Relaxed surfaces of ScTa2O6 (P321)

Miller indices refer to the conventional cell with roughly a = 8.9 Å, c = 4.6 Å. A slab's termination, or an adsorbate's site, needn't be the most stable one. Unless it was free, the lattice is the bulk crystal's, which may come from another functional.

A (10-10) slab with N added as an adsorbate (1 N, 36 O, 6 Sc and 12 Ta atoms, net moment 2.8 μB), relaxed in RPBE with the first 30 atoms held:
55
Lattice="-9.2884 0 0 -4.6442 -8.9807 0 0 0 22.0756" pbc="T T F"
O -7.264 -1.742 6.139
O -2.619 -1.742 6.139
O -12.988 -7.602 6.238
O -8.344 -7.602 6.238
O -7.995 -4.585 6.446
O -3.35 -4.585 6.446
Sc -11.655 -8.932 7.096
Sc -7.011 -8.932 7.096
Ta -8.999 -6.094 7.115
Ta -4.354 -6.094 7.115
Ta -7.002 -3.128 7.374
Ta -2.358 -3.128 7.374
O -10.277 -4.427 7.887
O -5.633 -4.427 7.887
O -10.559 -7.364 8.049
O -5.915 -7.364 8.049
O -5.789 -1.551 8.217
O -1.145 -1.551 8.217
O -12.712 -8.85 8.924
O -8.068 -8.85 8.924
O -8.191 -5.986 8.93
O -3.547 -5.986 8.93
O -8.134 -2.847 8.86
O -3.49 -2.847 8.86
Ta -11.611 -7.346 9.788
Ta -6.966 -7.346 9.788
Sc -9.288 -4.396 9.788
Sc -4.644 -4.396 9.788
Ta -9.288 -1.246 9.788
Ta -4.644 -1.246 9.788
O -10.419 -8.832 10.444
O -5.802 -5.998 10.505
O -5.884 -8.915 10.628
O -10.476 -2.91 10.627
O -10.396 -5.977 10.702
O -5.724 -2.808 10.703
O -8.244 -1.768 11.24
O -3.486 -1.566 11.325
O -8.112 -7.369 11.416
O -12.634 -7.384 11.534
O -8.199 -4.484 11.75
O -3.609 -4.46 11.665
Ta -2.255 -3.155 12.186
Ta -6.83 -3.019 12.281
Ta -9.403 -6.004 12.364
Sc -7.041 -8.954 12.48
Ta -4.655 -6.147 12.754
O -5.983 -7.466 13.122
O -10.486 -4.526 13.067
O -5.813 -4.397 13.135
Sc -11.769 -8.241 13.296
O -2.029 -1.759 13.412
O -6.772 -1.528 13.379
O -9.914 -7.409 13.473
N -3.526 -6.721 14.072

A (10-10) slab (36 O, 6 Sc and 12 Ta atoms, net moment 3.8 μB), relaxed in RPBE with the first 30 atoms held:
54
Lattice="-9.2884 0 0 -4.6442 -8.9807 0 0 0 22.0756" pbc="T T F"
O -7.264 -1.742 6.139
O -2.619 -1.742 6.139
O -12.988 -7.602 6.238
O -8.344 -7.602 6.238
O -7.995 -4.585 6.446
O -3.35 -4.585 6.446
Sc -11.655 -8.932 7.096
Sc -7.011 -8.932 7.096
Ta -8.999 -6.094 7.115
Ta -4.354 -6.094 7.115
Ta -7.002 -3.128 7.374
Ta -2.358 -3.128 7.374
O -10.277 -4.427 7.887
O -5.633 -4.427 7.887
O -10.559 -7.364 8.049
O -5.915 -7.364 8.049
O -5.789 -1.551 8.217
O -1.145 -1.551 8.217
O -12.712 -8.85 8.924
O -8.068 -8.85 8.924
O -8.191 -5.986 8.93
O -3.547 -5.986 8.93
O -8.134 -2.847 8.86
O -3.49 -2.847 8.86
Ta -11.611 -7.346 9.788
Ta -6.966 -7.346 9.788
Sc -9.288 -4.396 9.788
Sc -4.644 -4.396 9.788
Ta -9.288 -1.246 9.788
Ta -4.644 -1.246 9.788
O -10.515 -8.855 10.655
O -5.871 -8.852 10.651
O -10.385 -5.993 10.657
O -5.739 -5.993 10.658
O -10.445 -2.848 10.718
O -5.8 -2.848 10.718
O -8.148 -1.552 11.361
O -3.502 -1.552 11.361
O -12.673 -7.367 11.513
O -8.024 -7.372 11.517
O -8.298 -4.428 11.691
O -3.653 -4.427 11.68
Ta -6.928 -3.127 12.206
Ta -2.284 -3.13 12.205
Sc -11.578 -8.926 12.48
Sc -6.936 -8.935 12.475
Ta -9.572 -6.09 12.464
Ta -4.93 -6.093 12.475
O -10.578 -4.58 13.134
O -5.931 -4.577 13.137
O -10.235 -7.597 13.331
O -5.6 -7.602 13.332
O -6.672 -1.736 13.436
O -2.025 -1.742 13.437

A (10-10) slab with H added as an adsorbate (1 H, 36 O, 6 Sc and 12 Ta atoms, net moment 4.8 μB), relaxed in RPBE with the first 30 atoms held:
55
Lattice="-9.2884 0 0 -4.6442 -8.9807 0 0 0 22.0756" pbc="T T F"
O -7.264 -1.742 6.139
O -2.619 -1.742 6.139
O -12.988 -7.602 6.238
O -8.344 -7.602 6.238
O -7.995 -4.585 6.446
O -3.35 -4.585 6.446
Sc -11.655 -8.932 7.096
Sc -7.011 -8.932 7.096
Ta -8.999 -6.094 7.115
Ta -4.354 -6.094 7.115
Ta -7.002 -3.128 7.374
Ta -2.358 -3.128 7.374
O -10.277 -4.427 7.887
O -5.633 -4.427 7.887
O -10.559 -7.364 8.049
O -5.915 -7.364 8.049
O -5.789 -1.551 8.217
O -1.145 -1.551 8.217
O -12.712 -8.85 8.924
O -8.068 -8.85 8.924
O -8.191 -5.986 8.93
O -3.547 -5.986 8.93
O -8.134 -2.847 8.86
O -3.49 -2.847 8.86
Ta -11.611 -7.346 9.788
Ta -6.966 -7.346 9.788
Sc -9.288 -4.396 9.788
Sc -4.644 -4.396 9.788
Ta -9.288 -1.246 9.788
Ta -4.644 -1.246 9.788
O -10.514 -8.856 10.646
O -5.886 -8.866 10.645
O -5.733 -5.998 10.613
O -10.397 -5.999 10.665
O -10.442 -2.851 10.726
O -5.798 -2.848 10.697
O -8.142 -1.546 11.352
O -3.509 -1.547 11.354
O -8.049 -7.378 11.49
O -12.688 -7.378 11.56
O -3.631 -4.418 11.634
O -8.297 -4.443 11.665
Ta -6.908 -3.17 12.191
Ta -2.256 -3.182 12.224
Sc -2.36 -0.017 12.441
Sc -11.559 -8.973 12.475
Ta -4.842 -6.171 12.545
Ta -9.551 -6.119 12.451
O -10.519 -4.581 13.139
O -5.934 -4.633 13.054
O -10.203 -7.635 13.307
O -5.725 -7.593 13.292
O -6.655 -1.778 13.424
O -2.057 -1.767 13.439
H -3.616 -5.945 13.84

A (10-10) slab with OH added as an adsorbate (1 H, 37 O, 6 Sc and 12 Ta atoms, net moment 4.8 μB), relaxed in RPBE with the first 30 atoms held:
56
Lattice="-9.2884 0 0 -4.6442 -8.9807 0 0 0 22.0756" pbc="T T F"
O -7.264 -1.742 6.139
O -2.619 -1.742 6.139
O -12.988 -7.602 6.238
O -8.344 -7.602 6.238
O -7.995 -4.585 6.446
O -3.35 -4.585 6.446
Sc -11.655 -8.932 7.096
Sc -7.011 -8.932 7.096
Ta -8.999 -6.094 7.115
Ta -4.354 -6.094 7.115
Ta -7.002 -3.128 7.374
Ta -2.358 -3.128 7.374
O -10.277 -4.427 7.887
O -5.633 -4.427 7.887
O -10.559 -7.364 8.049
O -5.915 -7.364 8.049
O -5.789 -1.551 8.217
O -1.145 -1.551 8.217
O -12.712 -8.85 8.924
O -8.068 -8.85 8.924
O -8.191 -5.986 8.93
O -3.547 -5.986 8.93
O -8.134 -2.847 8.86
O -3.49 -2.847 8.86
Ta -11.611 -7.346 9.788
Ta -6.966 -7.346 9.788
Sc -9.288 -4.396 9.788
Sc -4.644 -4.396 9.788
Ta -9.288 -1.246 9.788
Ta -4.644 -1.246 9.788
O -10.506 -8.853 10.647
O -5.899 -8.877 10.639
O -10.399 -5.988 10.651
O -5.727 -6.018 10.663
O -5.803 -2.852 10.694
O -10.443 -2.843 10.715
O -3.513 -1.574 11.359
O -8.146 -1.531 11.354
O -8.075 -7.381 11.466
O -12.66 -7.376 11.553
O -3.634 -4.428 11.648
O -8.327 -4.428 11.68
Ta -6.917 -3.161 12.191
Ta -2.265 -3.154 12.203
Sc -7.013 -8.978 12.44
Ta -9.542 -6.12 12.434
Sc -11.55 -8.965 12.474
Ta -4.8 -6.133 12.593
O -5.949 -4.594 13.045
O -5.785 -7.565 13.222
O -10.576 -4.614 13.155
O -10.183 -7.628 13.313
O -6.653 -1.765 13.422
O -2.036 -1.763 13.432
O -3.633 -6.018 14.103
H -12.062 -5.564 14.164

A (10-10) slab with C added as an adsorbate (1 C, 36 O, 6 Sc and 12 Ta atoms, net moment 3.7 μB), relaxed in RPBE with the first 30 atoms held:
55
Lattice="-9.2884 0 0 -4.6442 -8.9807 0 0 0 22.0756" pbc="T T F"
O -7.264 -1.742 6.139
O -2.619 -1.742 6.139
O -12.988 -7.602 6.238
O -8.344 -7.602 6.238
O -7.995 -4.585 6.446
O -3.35 -4.585 6.446
Sc -11.655 -8.932 7.096
Sc -7.011 -8.932 7.096
Ta -8.999 -6.094 7.115
Ta -4.354 -6.094 7.115
Ta -7.002 -3.128 7.374
Ta -2.358 -3.128 7.374
O -10.277 -4.427 7.887
O -5.633 -4.427 7.887
O -10.559 -7.364 8.049
O -5.915 -7.364 8.049
O -5.789 -1.551 8.217
O -1.145 -1.551 8.217
O -12.712 -8.85 8.924
O -8.068 -8.85 8.924
O -8.191 -5.986 8.93
O -3.547 -5.986 8.93
O -8.134 -2.847 8.86
O -3.49 -2.847 8.86
Ta -11.611 -7.346 9.788
Ta -6.966 -7.346 9.788
Sc -9.288 -4.396 9.788
Sc -4.644 -4.396 9.788
Ta -9.288 -1.246 9.788
Ta -4.644 -1.246 9.788
O -5.843 -8.854 10.614
O -10.517 -8.844 10.6
O -5.697 -6.013 10.639
O -5.734 -2.848 10.721
O -10.366 -6.023 10.756
O -10.403 -2.912 10.783
O -8.119 -1.536 11.335
O -3.6 -1.219 11.388
O -12.671 -7.462 11.474
O -8.174 -4.493 11.463
O -3.44 -4.473 11.487
O -7.934 -7.303 11.671
Ta -6.866 -3.226 12.192
Ta -9.426 -6.192 12.437
Ta -4.789 -6.206 12.449
Sc -6.909 -0.072 12.427
Sc -2.235 -0.145 12.441
Ta -11.048 -3.482 12.587
C -3.167 -4.956 12.872
O -5.973 -4.672 13.023
O -10.272 -7.588 13.28
O -5.502 -7.65 13.357
O -6.659 -1.807 13.419
O -9.67 -4.528 13.485
O -1.874 -1.868 13.498

A (10-10) slab with C added as an adsorbate (1 C, 36 O, 6 Sc and 12 Ta atoms, net moment 1.9 μB), relaxed in RPBE with the first 30 atoms held:
55
Lattice="-9.2884 0 0 -4.6442 -8.9807 0 0 0 22.0756" pbc="T T F"
O -7.264 -1.742 6.139
O -2.619 -1.742 6.139
O -12.988 -7.602 6.238
O -8.344 -7.602 6.238
O -7.995 -4.585 6.446
O -3.35 -4.585 6.446
Sc -11.655 -8.932 7.096
Sc -7.011 -8.932 7.096
Ta -8.999 -6.094 7.115
Ta -4.354 -6.094 7.115
Ta -7.002 -3.128 7.374
Ta -2.358 -3.128 7.374
O -10.277 -4.427 7.887
O -5.633 -4.427 7.887
O -10.559 -7.364 8.049
O -5.915 -7.364 8.049
O -5.789 -1.551 8.217
O -1.145 -1.551 8.217
O -12.712 -8.85 8.924
O -8.068 -8.85 8.924
O -8.191 -5.986 8.93
O -3.547 -5.986 8.93
O -8.134 -2.847 8.86
O -3.49 -2.847 8.86
Ta -11.611 -7.346 9.788
Ta -6.966 -7.346 9.788
Sc -9.288 -4.396 9.788
Sc -4.644 -4.396 9.788
Ta -9.288 -1.246 9.788
Ta -4.644 -1.246 9.788
O -5.777 -8.889 10.376
O -5.725 -6.011 10.612
O -5.801 -2.872 10.593
O -10.52 -8.906 10.653
O -10.393 -2.806 10.703
O -10.518 -6.059 10.862
O -12.907 -7.529 11.196
O -3.631 -1.692 11.271
O -8.165 -1.457 11.345
O -7.933 -7.67 11.352
O -3.506 -4.379 11.608
O -8.237 -4.281 11.593
Ta -6.782 -3.251 12.211
Ta -2.293 -2.876 12.228
Ta -4.514 -6.191 12.522
Sc -7.231 -0.042 12.509
Ta -10.354 -6.015 12.927
O -5.681 -4.54 13.045
Sc -7.48 -8.301 13.154
O -5.733 -7.359 13.312
C -12.05 -6.837 13.416
O -10.636 -4.14 13.372
O -6.675 -1.764 13.395
O -2.283 -1.384 13.358
O -9.073 -7.148 13.739

A (10-10) slab (36 O, 6 Sc and 12 Ta atoms, net moment 1.9 μB), relaxed in RPBE with the first 30 atoms held:
54
Lattice="-9.2884 0 0 -4.6442 -8.9807 0 0 0 22.0756" pbc="T T F"
O -7.264 -1.742 6.139
O -2.619 -1.742 6.139
O -12.988 -7.602 6.238
O -8.344 -7.602 6.238
O -7.995 -4.585 6.446
O -3.35 -4.585 6.446
Sc -11.655 -8.932 7.096
Sc -7.011 -8.932 7.096
Ta -8.999 -6.094 7.115
Ta -4.354 -6.094 7.115
Ta -7.002 -3.128 7.374
Ta -2.358 -3.128 7.374
O -10.277 -4.427 7.887
O -5.633 -4.427 7.887
O -10.559 -7.364 8.049
O -5.915 -7.364 8.049
O -5.789 -1.551 8.217
O -1.145 -1.551 8.217
O -12.712 -8.85 8.924
O -8.068 -8.85 8.924
O -8.191 -5.986 8.93
O -3.547 -5.986 8.93
O -8.134 -2.847 8.86
O -3.49 -2.847 8.86
Ta -11.611 -7.346 9.788
Ta -6.966 -7.346 9.788
Sc -9.288 -4.396 9.788
Sc -4.644 -4.396 9.788
Ta -9.288 -1.246 9.788
Ta -4.644 -1.246 9.788
O -5.774 -8.865 10.465
O -10.576 -5.773 10.496
O -5.938 -5.729 10.526
O -5.923 -0.045 10.526
O -5.737 -2.877 10.655
O -10.388 -2.835 10.753
O -8.205 -1.406 11.342
O -8.276 -7.267 11.36
O -3.57 -1.331 11.374
O -12.887 -7.503 11.631
O -8.256 -4.358 11.648
O -3.62 -4.229 11.603
Ta -5.421 -6.94 12.104
Ta -9.834 -6.602 12.226
Ta -6.613 -3.674 12.208
Ta -2.13 -3.426 12.296
Sc -6.955 -0.308 12.373
Sc -3.257 -0.321 13.027
O -5.85 -5.201 13.07
O -10.607 -4.972 13.109
O -9.909 -8.224 13.295
O -6.294 -8.131 13.259
O -6.595 -2.185 13.328
O -2.489 -2.138 13.613

A (10-10) slab with CO added as an adsorbate (1 C, 37 O, 6 Sc and 12 Ta atoms, net moment 3.9 μB), relaxed in RPBE with the first 30 atoms held:
56
Lattice="-9.2884 0 0 -4.6442 -8.9807 0 0 0 22.0756" pbc="T T F"
O -7.264 -1.742 6.139
O -2.619 -1.742 6.139
O -12.988 -7.602 6.238
O -8.344 -7.602 6.238
O -7.995 -4.585 6.446
O -3.35 -4.585 6.446
Sc -11.655 -8.932 7.096
Sc -7.011 -8.932 7.096
Ta -8.999 -6.094 7.115
Ta -4.354 -6.094 7.115
Ta -7.002 -3.128 7.374
Ta -2.358 -3.128 7.374
O -10.277 -4.427 7.887
O -5.633 -4.427 7.887
O -10.559 -7.364 8.049
O -5.915 -7.364 8.049
O -5.789 -1.551 8.217
O -1.145 -1.551 8.217
O -12.712 -8.85 8.924
O -8.068 -8.85 8.924
O -8.191 -5.986 8.93
O -3.547 -5.986 8.93
O -8.134 -2.847 8.86
O -3.49 -2.847 8.86
Ta -11.611 -7.346 9.788
Ta -6.966 -7.346 9.788
Sc -9.288 -4.396 9.788
Sc -4.644 -4.396 9.788
Ta -9.288 -1.246 9.788
Ta -4.644 -1.246 9.788
O -10.495 -8.881 10.624
O -5.906 -8.898 10.629
O -5.765 -6.023 10.613
O -10.39 -5.99 10.653
O -10.436 -2.858 10.701
O -5.762 -2.845 10.667
O -3.504 -1.584 11.332
O -8.165 -1.514 11.323
O -12.694 -7.384 11.433
O -8.073 -7.395 11.464
O -3.604 -4.466 11.667
O -8.308 -4.43 11.663
Ta -6.876 -3.173 12.201
Ta -2.245 -3.177 12.212
Ta -9.529 -6.106 12.432
Sc -2.382 -0.004 12.443
Sc -11.603 -8.911 12.532
Ta -4.717 -6.204 12.59
O -5.908 -4.534 13.01
O -10.531 -4.585 13.138
O -5.782 -7.582 13.213
O -10.165 -7.618 13.297
O -2.054 -1.77 13.426
O -6.678 -1.733 13.406
C -3.699 -6.203 14.435
O -3.211 -6.194 15.498
